Relaxed structures: amorphous SiO2/HfO2 with an oxide layer of 75% Al and 25% Ra

Each slab has the added oxide between SiO2 below and HfO2 above. Learned potentials melted, quenched and relaxed it. DFT then relaxed only its middle, for up to 12 steps.

A slab (Al6Hf24O107Ra2Si24), relaxed in r2SCAN:
163
Lattice="10.5 0 0 0 10.5 0 0 0 29" pbc="T T F"
O 8.038 7.598 5.306
O 9.515 9.741 5.329
O 1.297 8.131 5.392
O 1.614 5.299 5.509
O 1.598 0.231 5.556
O 8.597 4.931 5.692
O 2.584 2.646 5.806
O 6.602 9.758 5.785
Si 8.099 9.102 5.936
Si 0.568 9.525 5.889
Si 1.216 6.733 6.232
O 4.185 0.449 6.267
O 0.085 3.268 6.304
Si 1.607 3.85 6.314
Si 8.619 6.443 6.27
Si 2.69 1.112 6.389
O 10.165 6.702 6.672
Si 9.147 3.828 6.767
O 7.977 2.748 6.933
Si 5.559 10.349 6.925
O 8.351 9.051 7.548
O 0.426 9.484 7.516
O 7.773 6.522 7.643
O 2.138 6.81 7.567
O 6.371 1.012 7.672
O 2.039 4.202 7.832
O 2.243 1.185 7.958
O 9.152 0.88 8.133
Si 7.746 1.691 8.129
O 5.19 9.317 8.157
O 9.245 4.48 8.276
Si 9.56 9.828 8.303
Si 2.451 5.575 8.58
Si 8.066 5.465 8.823
O 4.051 5.562 8.825
O 6.657 4.666 8.902
O 5.974 7.107 9.488
Si 5.722 8.684 9.52
Si 2.346 1.567 9.585
Si 5.449 5.58 9.56
O 7.486 2.081 9.692
O 1.512 5.716 9.853
O 9.684 9.447 9.87
O 7.113 9.364 9.957
O 0.77 1.89 10.13
O 3.322 2.685 10.054
O 8.564 6.058 10.256
O 2.586 0.094 10.392
O 4.679 9.014 10.678
Si 8.417 9.414 10.868
O 5.268 5.256 11.131
Si 7.854 1.882 11.229
Si 1.312 5.451 11.404
Si 3.717 10.088 11.4
Si 0.299 2.497 11.53
O 9.175 2.697 11.611
O 8.195 0.316 11.708
Si 9.076 6.59 11.696
O 4.568 0.906 11.871
O 0.829 3.991 11.853
O 0.198 6.543 11.853
O 8.609 8.164 11.879
O 2.732 5.691 12.125
O 6.658 2.372 12.238
Si 4.256 5.217 12.366
Si 5.074 2.194 12.667
O 3.393 9.215 12.747
O 0.69 1.579 12.819
O 4.351 3.654 12.896
O 8.507 5.743 12.94
O 4.659 6.256 13.555
Si 0.845 0.798 14.218
O 5.114 1.668 14.221
O 10.302 10.034 14.223
Hf 3.915 8.073 14.26
Ra 7.475 0.433 14.515
O 2.372 0.466 14.509
Al 9 5.671 14.568
O 7.879 8.243 14.801
O 10.204 6.918 15.04
Al 9.613 8.604 14.992
Al 3.89 0.82 15.184
O 2.386 7.626 15.267
O 0.489 1.867 15.453
O 9.666 4.292 15.488
O 7.502 5.537 15.626
O 4.566 9.718 15.577
O 1.765 4.933 15.669
Al 6.952 7.212 15.84
O 5.214 7.372 15.79
Al 0.74 3.571 15.875
Ra 4.378 4.657 15.936
Al 1.214 6.576 15.944
O 8.551 1.969 16.392
O 3.969 1.92 16.554
O 9.556 9.171 16.619
Hf 8.148 3.888 16.843
Hf 5.004 8.742 17.437
Hf 10.094 1.503 17.632
O 0.884 3.144 17.615
O 6.832 7.653 17.574
O 6.285 3.244 17.703
O 0.938 7.092 17.682
O 6.344 10.463 17.779
O 1.08 10.495 17.867
Hf 4.953 1.522 18.173
Hf 10.338 8.846 18.323
O 8.123 5.252 18.413
O 3.794 7.551 18.412
O 3.921 10.233 18.438
O 8.92 2.938 18.639
O 3.075 4.938 18.61
O 9.215 0.168 18.867
Hf 2.24 6.685 19.251
O 3.424 2.025 19.393
Hf 1.919 3.515 19.362
Hf 7.316 6.88 19.375
Hf 2.261 0.172 19.462
Hf 7.257 3.554 19.526
O 8.761 8.284 19.472
Hf 7.425 10.176 19.466
O 6.401 1.62 19.884
O 0.898 1.68 19.913
O 6.162 8.614 19.909
O 1.314 8.714 19.86
O 0.926 5.173 19.992
O 6.188 5.217 20.006
O 2.168 3.416 21.579
O 7.42 3.415 21.583
O 2.171 6.916 21.576
O 7.422 6.914 21.581
O 2.171 10.416 21.577
O 7.421 10.415 21.581
O 4.891 3.413 21.773
O 10.141 3.416 21.774
O 4.895 6.914 21.772
O 10.142 6.916 21.773
O 4.893 10.416 21.773
O 10.142 10.415 21.77
Hf 0.756 1.667 22.06
Hf 6.008 1.666 22.066
Hf 0.756 5.167 22.06
Hf 6.007 5.164 22.064
Hf 0.758 8.666 22.058
Hf 6.009 8.665 22.063
Hf 3.42 3.413 23.164
Hf 8.671 3.415 23.167
Hf 3.421 6.914 23.16
Hf 8.672 6.915 23.166
Hf 3.421 10.414 23.163
Hf 8.673 10.414 23.164
O 2.125 1.667 23.535
O 7.377 1.667 23.541
O 2.124 5.17 23.534
O 7.375 5.167 23.539
O 2.126 8.668 23.533
O 7.376 8.668 23.538
O 4.567 1.664 23.59
O 9.819 1.664 23.587
O 4.566 5.163 23.586
O 9.818 5.166 23.588
O 4.567 8.664 23.586
O 9.819 8.665 23.586

A slab (Al6Hf24O107Ra2Si24), relaxed in r2SCAN:
163
Lattice="10.5 0 0 0 10.5 0 0 0 29" pbc="T T F"
O 3.55 8.438 5.29
O 6.117 7.909 5.351
O 8.722 7.001 5.522
O 0.806 8.001 5.484
O 2.307 5.9 5.731
O 5.354 0.035 5.949
Si 2.321 7.546 5.912
O 6.654 5.325 5.992
Si 4.986 8.916 5.976
Si 7.18 6.887 6.082
O 6.625 2.439 6.354
Si 10.06 7.42 6.388
O 7.717 10.283 6.818
Si 6.469 0.862 6.874
O 0.992 3.598 6.925
Si 6.401 3.985 6.935
Si 1.484 5.181 6.979
O 0.138 6.085 7.149
O 9.618 8.591 7.44
O 4.889 4.062 7.504
O 2.421 7.739 7.527
O 7.299 7.582 7.568
O 4.834 8.659 7.583
Si 8.091 9.01 7.805
O 7.447 4.266 8.134
O 2.571 5.163 8.205
Si 1.266 2.675 8.26
O 0.709 1.144 8.372
Si 3.432 8.661 8.377
O 2.777 10.134 8.37
O 6.251 1.048 8.499
O 2.889 2.609 8.451
Si 3.678 4.028 8.571
O 7.675 9.408 9.297
Si 1.525 0.184 9.386
Si 7.33 5.104 9.543
O 6.106 6.164 9.457
O 0.75 3.41 9.604
O 3.814 7.642 9.628
Si 7.017 0.325 9.741
O 8.7 5.936 9.845
O 4.11 4.731 9.981
Si 4.63 6.305 10.13
O 0.155 10.129 10.162
O 8.308 1.097 10.336
O 2.407 0.763 10.632
O 5.898 0.105 10.848
O 7.153 4.129 10.873
Si 9.642 0.541 11.096
Si 0.629 3.298 11.223
Si 9.434 5.966 11.288
O 10.273 7.326 11.468
O 10.359 1.915 11.555
O 10.255 4.62 11.554
O 1.995 8.921 11.589
O 4.827 6.549 11.697
Si 2.526 10.4 12.014
O 1.895 3.493 12.19
O 2.107 6.42 12.197
Si 1.173 7.694 12.221
Si 5.353 0.663 12.259
O 4.998 2.236 12.289
O 9.217 10.145 12.418
Si 7.448 4.375 12.465
O 8.326 5.787 12.496
O 4.026 10.288 12.545
Al 2.088 4.955 13.113
O 1.578 0.491 13.167
Si 4.937 6.081 13.205
O 6.137 4.941 13.298
O 6.449 0.455 13.404
O 7.759 3.128 13.406
O 3.815 4.915 13.681
Al 8.01 10.391 13.717
O 0.764 8.184 13.782
Hf 4.951 3.149 14.021
O 5.278 7.291 14.135
Hf 0.307 10.204 14.348
O 9.173 0.911 14.646
O 1.258 5.413 14.555
O 7.812 9.125 14.944
O 3.945 1.897 15.101
Al 1.475 7.05 15.119
Ra 8.289 6.393 15.388
Hf 8.118 2.52 15.516
O 6.124 3.054 15.647
O 3.005 7.622 15.571
O 9.32 3.93 15.695
Al 4.696 7.856 15.71
O 1.109 0.068 15.991
O 5.315 9.542 16.127
Si 6.975 9.603 16.29
O 7.019 0.732 16.37
O 0.286 7.329 16.374
Hf 5.024 1.325 16.701
O 5.874 7.047 16.706
Ra 1.185 3.778 16.782
O 2.931 1.7 17.613
O 7.703 8.932 17.577
O 7.885 2.775 17.675
Hf 1.386 0.324 17.939
O 7.646 5.491 17.922
O 2.292 5.904 17.907
O 2.585 9.093 17.907
Hf 1.176 7.594 18.134
O 10.44 1.623 18.171
O 5.296 2.686 18.225
Al 6.619 3.925 18.342
Al 6.272 6.721 18.386
O 0.05 9.429 18.594
O 4.851 0.251 18.761
O 5.359 5.157 18.759
O 10.05 7.112 19.227
O 4.885 7.544 19.209
Hf 8.949 2.251 19.275
O 10.099 3.99 19.276
Hf 8.738 9.01 19.304
Hf 3.772 2.045 19.412
Hf 3.566 5.744 19.395
Hf 3.844 9.181 19.438
Hf 8.938 5.511 19.476
O 8.087 0.363 19.823
O 2.844 3.833 19.803
O 7.506 7.324 19.818
O 2.438 0.431 19.897
O 7.518 3.827 19.944
O 2.395 7.451 19.957
O 3.621 2.127 21.541
O 8.87 2.125 21.539
O 3.622 5.616 21.539
O 8.871 5.622 21.538
O 3.624 9.117 21.535
O 8.877 9.119 21.538
O 1.091 2.12 21.73
O 6.342 2.122 21.733
O 1.093 5.619 21.73
O 6.343 5.62 21.735
O 1.097 9.12 21.737
O 6.347 9.118 21.727
Hf 2.208 0.371 22.02
Hf 7.46 0.372 22.015
Hf 2.212 3.871 22.021
Hf 7.46 3.871 22.021
Hf 2.212 7.369 22.017
Hf 7.463 7.369 22.021
Hf 4.873 2.12 23.126
Hf 10.123 2.12 23.124
Hf 4.874 5.618 23.127
Hf 10.125 5.619 23.124
Hf 4.876 9.117 23.119
Hf 10.124 9.119 23.126
O 0.767 0.371 23.548
O 3.577 0.372 23.49
O 6.018 0.367 23.54
O 8.825 0.374 23.492
O 0.772 3.868 23.547
O 3.578 3.877 23.5
O 8.829 3.877 23.497
O 0.773 7.367 23.547
O 3.581 7.37 23.489
O 6.023 7.372 23.547
O 8.831 7.372 23.496
O 6.022 3.867 23.551

A slab (Al6Hf24O107Ra2Si24), relaxed in r2SCAN:
163
Lattice="10.5 0 0 0 10.5 0 0 0 29" pbc="T T F"
O 10.174 3.996 5.268
O 0.719 6.55 5.336
O 10.313 9.225 5.429
O 7.575 3.194 5.57
O 2.319 4.42 5.647
O 6.128 1.006 5.746
O 9.475 1.37 5.659
O 4.923 3.544 5.921
Si 0.816 5 5.9
Si 9.132 2.937 5.977
Si 0.765 8.012 6.04
O 2.261 8.677 6.1
Si 6.217 2.586 6.247
O 4.152 6.164 6.189
Si 10.264 0.127 6.313
O 5.412 8.695 6.323
Si 3.755 4.588 6.419
O 3.888 0.28 6.499
O 1.303 0.606 6.529
Si 5.433 10.312 6.64
Si 2.505 10.096 6.902
Si 4.936 7.294 7.065
O 0.504 5.069 7.498
O 6.242 6.45 7.512
O 9.269 3.171 7.581
O 0.287 7.834 7.584
O 9.679 10.195 7.776
O 6.409 2.52 7.872
O 8.171 8.088 7.934
O 3.454 4.271 7.983
O 6.099 10.469 8.123
Si 9.619 8.668 8.334
Si 9.75 4.507 8.366
O 4.032 7.667 8.369
O 8.523 5.543 8.492
Si 7.463 6.754 8.505
O 2.544 9.824 8.494
Si 6.594 1.3 8.934
O 1.8 2.767 9.171
Si 3.067 8.543 9.317
Si 2.835 3.987 9.416
O 8.052 0.884 9.451
O 10.076 3.882 9.842
O 1.753 7.751 9.779
O 9.595 9.101 9.915
O 0.029 1.137 10.054
O 2.079 5.232 10.089
O 7.067 6.823 10.087
Si 0.563 2.638 10.185
Si 9.253 0.184 10.253
O 5.83 1.782 10.287
O 3.898 3.493 10.479
O 3.954 8.812 10.645
O 6.314 4.383 10.759
Si 1.602 6.56 10.869
Si 5.333 3.122 11.078
Si 6.529 5.893 11.332
O 0.101 6.45 11.379
O 1.127 2.772 11.722
O 8.908 0.244 11.832
O 5.141 6.612 11.753
Si 4.058 7.779 11.9
O 2.661 6.948 12.066
O 2.822 0.665 12.382
Al 9.903 7.394 12.642
O 5.114 2.933 12.655
O 7.364 5.748 12.696
O 8.354 8.284 12.688
Si 1.733 1.745 12.786
Si 8.242 9.856 12.977
O 0.54 8.637 13.072
O 4.399 8.718 13.175
O 6.771 10.482 13.293
Al 3.636 10.233 13.608
O 0.542 1.118 13.729
O 2.401 2.617 14.105
Al 4.272 2.802 14.14
O 9.678 6.26 14.053
Al 7.892 6.048 14.294
O 4.705 0.992 14.472
O 8.962 10.081 14.476
Si 6.291 0.567 14.738
Hf 0.655 9.592 14.688
O 2.622 9.626 14.893
Al 0.922 2.166 15.149
O 7.119 1.871 15.237
O 4.465 4.012 15.33
O 7.263 7.282 15.405
O 10.258 3.387 15.589
O 8.107 4.814 15.565
Hf 10.461 5.446 15.745
Ra 4.448 7.73 15.751
O 6.403 9.881 15.831
O 10.23 8.242 15.888
Hf 8.29 8.879 15.943
O 1.873 5.253 15.957
O 0.818 0.822 16.258
Hf 8.168 3.059 16.36
Al 3.341 4.416 16.569
O 3.015 2.96 17.546
O 9.834 5.696 17.619
O 8.787 9.982 17.572
O 3.997 5.699 17.674
O 9.312 2.177 17.887
Hf 0.081 0.62 18.056
O 7.069 3.249 18.078
O 3.669 9.315 18.199
O 6.83 8.4 18.779
O 0.337 9.264 18.803
Ra 6.824 5.733 19.061
O 1.694 0.877 19.243
Hf 2.964 2.476 19.398
O 1.645 4.453 19.436
Hf 0 5.694 19.425
O 1.629 7.152 19.449
Hf 8.558 9.269 19.428
Hf 5.288 9.568 19.384
O 6.887 0.437 19.473
Hf 8.017 2.175 19.473
Hf 3.184 5.832 19.463
Hf 2.168 9.179 19.512
O 9.403 0.647 19.997
O 4.18 0.714 20.021
O 4.216 4.092 20.027
O 9.237 4.143 20.006
O 9.301 7.423 19.995
O 4.279 7.66 20.046
O 2.816 2.364 21.633
O 8.067 2.366 21.638
O 2.807 5.85 21.636
O 8.057 5.85 21.638
O 2.814 9.354 21.635
O 8.066 9.354 21.636
O 0.09 2.356 21.828
O 5.341 2.359 21.83
O 0.084 5.852 21.832
O 5.333 5.858 21.837
O 0.091 9.351 21.824
O 5.337 9.355 21.831
Hf 4.226 0.609 22.119
Hf 9.477 0.603 22.118
Hf 4.22 4.107 22.123
Hf 9.467 4.103 22.123
Hf 4.22 7.606 22.123
Hf 9.472 7.602 22.12
Hf 1.558 2.355 23.216
Hf 6.809 2.358 23.22
Hf 1.553 5.851 23.22
Hf 6.804 5.856 23.223
Hf 1.557 9.351 23.215
Hf 6.807 9.355 23.218
O 0.409 0.601 23.643
O 2.848 0.607 23.584
O 5.66 0.607 23.646
O 8.1 0.608 23.584
O 0.403 4.102 23.649
O 2.844 4.104 23.594
O 8.094 4.107 23.599
O 0.405 7.604 23.648
O 2.845 7.603 23.591
O 8.097 7.604 23.589
O 5.653 4.107 23.652
O 5.655 7.61 23.653

A slab (Al6Hf24O107Ra2Si24), relaxed in r2SCAN:
163
Lattice="10.5 0 0 0 10.5 0 0 0 29" pbc="T T F"
O 3.506 0.895 5.255
O 6.03 0.002 5.382
O 0.724 1.404 5.405
O 8.492 1.073 5.483
O 3.828 8.836 5.694
Si 4.524 10.298 5.918
Si 2.151 1.126 6.138
Si 7.138 0.727 6.328
Si 9.848 1.529 6.262
O 7.426 4.479 6.311
O 1.508 7.546 6.255
O 4.62 3.964 6.367
O 1.972 4.996 6.464
O 9.909 5.659 6.545
O 9.697 3.078 6.669
Si 2.565 8.672 6.738
O 6.497 2.115 6.898
Si 0.924 6.165 6.929
O 1.912 10.171 6.859
O 2.488 2.455 7.034
Si 6.124 3.7 6.97
Si 3.104 3.962 7.034
Si 8.919 4.444 7.017
O 7.571 10.186 7.511
O 4.598 0.019 7.556
O 9.974 0.565 7.575
O 3.237 8.404 8.212
Si 8.942 10.105 8.393
O 6.092 4.233 8.513
O 3.309 4.565 8.499
O 0.801 6.593 8.498
O 8.658 4.427 8.635
O 9.435 8.549 8.628
Si 4.135 9.627 8.841
O 4.37 2.331 9.424
Si 7.32 3.876 9.508
Si 0.044 7.645 9.469
O 2.873 10.381 9.634
O 5.389 10.252 9.791
O 8.71 0.079 9.919
Si 3.587 3.694 9.868
O 6.879 2.312 10.023
Si 5.457 1.404 10.204
O 1.178 8.532 10.255
O 2.191 3.189 10.555
O 9.672 6.978 10.644
O 7.441 4.877 10.738
Si 1.83 9.928 10.77
O 4.404 4.56 10.967
O 0.506 0.29 11.2
O 1.271 5.556 11.33
Si 9.405 10.446 11.37
O 10.242 3.196 11.482
Si 1.168 3.982 11.527
O 4.873 1.353 11.737
O 2.75 10.01 12.134
Si 9.625 7.405 12.207
O 9.229 9.025 12.167
O 8.726 1.115 12.257
Si 7.564 5.104 12.319
Si 4.547 5.055 12.52
Si 4.128 0.262 12.681
Si 9.293 2.581 12.655
O 6.09 5.598 12.774
O 8.497 6.359 12.799
O 8.101 3.659 12.879
O 3.509 6.234 12.887
O 5.246 9.613 12.941
Al 1.756 6.01 13.024
O 1.583 4.04 13.149
O 0.427 7.283 13.182
O 4.469 3.812 13.547
O 10.143 2.275 14.019
O 3.613 0.884 14.107
Si 5.469 9.143 14.477
Al 0.748 3.563 14.611
O 6.523 7.957 14.614
O 1.875 5.975 14.939
Ra 1.217 10.318 14.941
Al 5.281 4.016 15.036
O 3.987 8.571 14.955
O 10.046 4.75 15.078
O 6.999 4.404 15.156
O 5.83 10.437 15.387
Hf 6.93 6.325 15.597
Al 4.442 0.949 15.679
O 4.891 5.68 15.661
Hf 3.375 6.973 15.833
O 1.541 2.853 15.976
O 4.902 2.627 16.105
Hf 0.14 6.311 16.081
O 8.788 7.138 16.085
Ra 8.561 2.718 16.542
O 1.595 7.949 16.478
O 3.446 0.22 16.974
O 9.668 9.847 17.426
O 0.193 4.905 17.59
O 6.61 6.838 17.55
O 3.34 4.668 17.775
Hf 1.586 3.34 17.919
O 6.625 4.062 17.874
O 3.711 7.58 17.854
Hf 8.488 8.195 17.896
O 6.678 9.244 17.96
Hf 4.852 3.191 18.13
O 10.408 7.399 18.117
O 0.33 1.902 18.33
Al 1.571 8.126 18.27
Al 5.376 8.046 18.48
O 5.37 1.357 18.777
O 3.043 2.224 18.819
Hf 3.458 0.3 18.931
O 8.303 1.355 18.945
Hf 10.04 0.311 19.108
O 1.629 9.702 19.187
Hf 6.915 5.421 19.316
Hf 6.848 0.161 19.38
Hf 10.298 5.741 19.423
Hf 3.445 5.85 19.426
O 8.43 6.788 19.367
O 1.751 6.908 19.562
O 5.265 6.755 19.697
O 4.908 9.437 19.704
O 1.486 4.346 19.804
O 8.671 4.365 19.813
O 8.57 9.401 19.809
O 4.996 4.25 19.854
O 10.318 0.163 21.446
O 3.304 5.413 21.443
O 6.809 5.412 21.439
O 10.319 5.412 21.442
O 3.313 0.161 21.45
O 6.817 0.162 21.452
O 3.316 2.885 21.643
O 6.82 2.886 21.64
O 10.319 2.885 21.645
O 3.312 8.136 21.644
O 6.813 8.136 21.635
O 10.312 8.137 21.638
Hf 1.567 4.003 21.931
Hf 5.066 4.002 21.924
Hf 8.57 4 21.927
Hf 1.562 9.254 21.931
Hf 5.064 9.253 21.934
Hf 8.564 9.254 21.93
Hf 3.317 1.416 23.034
Hf 6.819 1.419 23.034
Hf 10.318 1.414 23.034
Hf 3.31 6.664 23.028
Hf 6.811 6.666 23.023
Hf 10.312 6.667 23.028
O 1.565 0.122 23.406
O 5.066 0.123 23.407
O 8.571 0.123 23.404
O 1.563 5.373 23.405
O 5.059 5.373 23.393
O 8.563 5.375 23.394
O 1.569 2.565 23.461
O 5.07 2.565 23.454
O 8.568 2.566 23.461
O 1.559 7.816 23.458
O 5.064 7.813 23.456
O 8.56 7.815 23.455

A slab (Al6Hf24O107Ra2Si24), relaxed in r2SCAN:
163
Lattice="10.5 0 0 0 10.5 0 0 0 29" pbc="T T F"
O 4.682 3.587 5.325
O 3.889 1.062 5.409
O 7.399 4.626 5.437
O 5.248 6.187 5.402
O 4.439 8.883 5.499
O 0.279 1.008 5.842
O 2.062 2.992 5.762
Si 5.783 4.693 5.82
Si 3.622 2.554 6.048
O 9.86 3.636 6.013
O 8.658 9.953 6.098
O 9.553 6.292 6.171
Si 5.192 7.603 6.197
Si 4.602 10.347 6.206
Si 0.587 2.57 6.334
Si 8.778 4.847 6.337
O 6.201 0.14 6.374
O 6.732 8.081 6.474
O 0.325 8.695 6.609
Si 10.162 10.208 6.639
Si 7.301 9.563 6.877
Si 10.303 7.266 7.262
O 5.727 4.439 7.413
O 4.367 7.405 7.567
O 3.867 2.398 7.668
O 4.069 10.345 7.752
O 0.714 2.523 7.949
O 8.222 4.952 7.884
O 1.017 6.368 7.878
O 10.142 0.188 8.193
O 9.318 7.638 8.507
O 7.586 9.566 8.479
Si 6.739 4.906 8.57
Si 4.22 1.172 8.694
Si 10.347 1.604 8.96
Si 4.479 6.776 9.041
O 8.843 2.227 9.187
O 3.23 5.742 9.22
O 5.971 6.167 9.204
Si 1.679 6.242 9.35
O 5.64 1.105 9.501
Si 8.487 8.596 9.468
O 6.738 3.768 9.689
O 3.105 1.133 9.866
O 0.77 5.154 10.103
O 1.736 7.676 10.151
O 4.327 7.936 10.168
Si 8.008 3.024 10.328
O 0.458 1.653 10.441
O 7.385 7.87 10.423
O 9.633 8.966 10.589
O 8.877 4.22 10.993
Si 6.062 0.966 11.075
Si 3.005 8.105 11.121
Si 3.2 0.76 11.445
O 7.3 1.971 11.365
Si 10.288 4.944 11.367
O 2.991 9.658 11.62
O 6.517 10.01 11.614
O 10.004 6.468 11.93
Si 7.034 8.501 11.866
O 4.699 1.236 11.958
Si 0.644 2.144 11.993
Si 9.831 8.118 12.014
O 0.523 3.759 12.219
O 2.158 1.618 12.323
O 3.03 7.059 12.317
O 8.4 8.507 12.747
O 6.022 7.637 12.76
O 10.078 1.369 12.913
O 0.371 8.861 12.971
Al 3.296 6.057 13.671
O 2.807 4.444 13.962
O 5.035 5.662 14.095
Si 6.087 6.899 14.215
Hf 10.138 10.371 14.184
Hf 4.249 3.503 14.882
O 7.514 6.562 14.855
O 2.861 7.102 15.041
O 1.53 10.254 14.967
O 6.19 2.894 15.139
O 3.376 1.825 15.317
O 5.457 7.956 15.299
O 8.616 10.201 15.32
Ra 5.927 0.119 15.426
Al 1.882 8.58 15.358
O 0.344 7.982 15.741
O 0.272 1.837 15.834
O 10.337 4.891 15.923
Al 1.899 1.186 15.954
Al 4.093 7.531 16.27
Al 0.261 6.459 16.543
Al 7.675 6.679 16.573
O 3.163 9.008 16.559
O 4.445 4.141 16.759
Hf 10.104 3.324 16.966
Hf 6.524 3.294 17.055
O 7.459 5.066 17.259
O 9.28 6.857 17.427
O 8.308 2.242 17.521
O 5.412 1.65 17.624
O 2.032 0.892 17.727
O 1.606 6.219 17.725
O 4.393 6.576 17.7
O 7.025 7.636 17.913
Ra 9.211 9.71 17.882
O 1.373 3.494 17.991
Hf 3.091 4.805 18.161
O 5.098 9.373 18.358
Hf 3.105 9.698 18.503
O 1.183 8.892 18.658
O 9.364 4.082 18.901
Hf 8.485 5.876 19.05
Hf 5.351 7.581 19.194
O 3.502 3.167 19.327
O 6.569 3.405 19.257
Hf 1.759 2.043 19.369
Hf 5.192 1.945 19.516
Hf 1.572 7.2 19.568
O 10.267 1.469 19.725
Hf 8.39 2.476 19.694
O 3.394 8.178 19.785
O 3.333 0.718 19.918
O 3.082 5.728 19.897
O 6.961 0.945 19.955
O 6.742 6.176 19.983
O 10.248 6.375 19.97
O 1.554 4.321 21.562
O 5.053 4.32 21.561
O 8.548 4.322 21.564
O 1.564 9.571 21.558
O 5.065 9.57 21.563
O 8.559 9.573 21.559
O 1.556 1.6 21.752
O 5.058 1.599 21.759
O 8.557 1.603 21.756
O 1.558 6.849 21.756
O 5.06 6.85 21.758
O 8.559 6.85 21.757
Hf 3.307 0.486 22.042
Hf 6.808 0.486 22.045
Hf 10.306 0.487 22.038
Hf 3.308 5.737 22.043
Hf 6.807 5.735 22.046
Hf 10.307 5.736 22.045
Hf 1.554 3.072 23.145
Hf 5.054 3.074 23.147
Hf 8.554 3.072 23.149
Hf 1.561 8.324 23.144
Hf 5.062 8.323 23.148
Hf 8.561 8.323 23.146
O 3.303 4.371 23.519
O 6.797 4.368 23.522
O 10.299 4.368 23.518
O 3.312 9.622 23.519
O 6.813 9.619 23.521
O 10.31 9.619 23.511
O 3.302 1.928 23.568
O 6.806 1.925 23.573
O 10.306 1.925 23.569
O 3.309 7.18 23.568
O 6.811 7.176 23.573
O 10.311 7.177 23.572

A slab (Al6Hf24O107Ra2Si24), relaxed in r2SCAN:
163
Lattice="10.5 0 0 0 10.5 0 0 0 29" pbc="T T F"
O 6.337 0.711 5.327
O 6.951 3.549 5.257
O 4.456 2.57 5.627
O 8.089 6.135 5.582
O 9.718 8.455 5.639
Si 6.037 2.273 5.768
O 7.079 8.586 5.809
O 1.895 8.942 5.791
O 0.237 0.528 5.934
Si 7.242 4.876 6.229
Si 8.378 7.651 6.174
Si 0.393 9.435 6.233
Si 6.135 9.835 6.248
O 2.039 2.406 6.264
O 3.613 6.975 6.318
O 4.548 9.423 6.298
O 5.799 5.492 6.623
Si 3.227 8.515 6.646
Si 0.662 1.818 6.84
O 9.952 2.892 6.755
Si 3.451 2.865 6.883
O 3.433 4.455 7.165
Si 4.321 5.8 7.189
O 6.229 2.314 7.366
O 8.01 4.345 7.574
O 6.647 10.227 7.745
O 8.595 7.397 7.762
O 0.296 9.447 7.846
Si 8.977 3.139 8.037
O 2.76 8.645 8.22
O 3.767 2.085 8.3
Si 6.831 1.205 8.366
O 0.946 1.65 8.451
O 8.358 1.677 8.469
O 4.397 6.359 8.685
Si 1.286 8.733 8.907
O 0.512 7.299 9.084
Si 9.373 7.289 9.168
O 9.893 3.449 9.371
Si 0.516 2.366 9.801
Si 3.571 2.726 9.802
O 6.304 1.252 9.896
O 4.449 4.073 9.918
O 8.966 5.931 9.923
Si 4.079 5.673 10.119
O 8.981 8.554 10.11
O 1.96 3.109 10.245
O 1.482 9.602 10.26
O 2.615 5.608 10.754
O 0.13 1.302 10.934
O 4.022 1.687 10.932
O 5.077 6.539 11.052
Si 5.594 1.49 11.343
Si 9.228 5.58 11.497
Si 0.87 10.438 11.521
Al 1.755 4.425 11.704
Si 9.062 8.552 11.739
O 0.077 4.776 11.779
O 7.925 4.741 11.944
O 6.081 2.874 12.048
O 10.297 9.469 12.23
O 5.673 0.233 12.338
O 9.274 7.031 12.259
O 7.734 9.224 12.261
O 1.901 0.44 12.641
Si 4.905 6.75 12.648
Si 6.73 4.153 12.826
O 3.325 6.786 13.018
O 2.191 3.427 13.077
O 5.613 5.344 13.196
O 5.575 8.136 13.15
Si 6.439 9.533 13.151
Hf 2.015 1.763 14.105
O 7.206 3.653 14.262
O 6.857 10.003 14.609
Hf 2.409 7.228 14.704
O 3.703 1.564 15.017
O 0.63 0.645 15.286
O 1.836 5.456 15.407
O 2.926 9.133 15.425
O 8.877 5.75 15.458
O 0.576 7.998 15.485
Ra 4.556 4.188 15.585
Al 8.187 4.182 15.602
O 4.116 6.858 15.585
O 1.165 3.031 15.97
O 8.906 2.743 16.326
Al 7.041 9.837 16.328
Al 10.38 1.84 16.407
Al 4.173 0.759 16.5
Si 1.437 4.513 16.648
Al 4.276 8.27 16.579
Hf 1.326 9.617 16.572
Hf 9.564 7.094 16.674
O 8.148 8.487 16.713
O 5.211 9.799 16.661
O 6.93 4.338 16.873
O 7.583 0.632 17.416
O 2.704 0.586 17.513
O 5.157 1.841 17.509
O 0.176 5.107 17.463
O 2.643 4.417 17.737
O 5.544 7.483 17.713
O 2.936 8.296 17.797
O 0.182 0.883 17.859
Hf 7.169 2.525 17.958
O 0.333 8.37 17.974
Hf 6.699 5.943 18.288
O 8.69 6.31 18.498
O 5.212 4.617 18.689
O 8.453 3.599 19.067
Hf 1.644 1.211 19.246
Hf 9.996 4.705 19.399
Hf 1.743 8.034 19.412
Ra 8.762 9.608 19.378
Hf 4.812 1.017 19.476
Hf 4.779 8.202 19.523
Hf 3.539 4.573 19.555
O 3.326 2.426 19.667
O 6.284 2.316 19.83
O 0.759 3.021 19.825
O 3.368 6.647 19.78
O 3.521 9.84 19.75
O 6.07 9.82 19.927
O 0.762 6.342 19.976
O 6.214 6.694 20.037
O 0.977 9.91 19.995
O 4.766 1.125 21.605
O 10.017 1.125 21.598
O 4.767 4.625 21.605
O 10.017 4.626 21.599
O 4.768 8.124 21.605
O 10.018 8.124 21.6
O 2.045 1.12 21.8
O 7.293 1.12 21.8
O 2.045 4.62 21.799
O 7.293 4.621 21.8
O 2.046 8.12 21.797
O 7.295 8.119 21.801
Hf 0.932 2.87 22.083
Hf 6.181 2.87 22.089
Hf 0.932 6.37 22.083
Hf 6.181 6.37 22.089
Hf 0.933 9.87 22.084
Hf 6.182 9.869 22.089
Hf 3.517 1.119 23.19
Hf 8.77 1.119 23.184
Hf 3.517 4.619 23.189
Hf 8.769 4.62 23.185
Hf 3.517 8.118 23.188
Hf 8.77 8.118 23.187
O 2.372 2.871 23.611
O 4.813 2.872 23.563
O 7.624 2.87 23.611
O 10.064 2.871 23.555
O 2.372 6.37 23.61
O 4.813 6.373 23.563
O 7.624 6.369 23.613
O 10.065 6.373 23.557
O 2.372 9.87 23.611
O 4.813 9.872 23.561
O 7.624 9.87 23.612
O 10.064 9.874 23.557
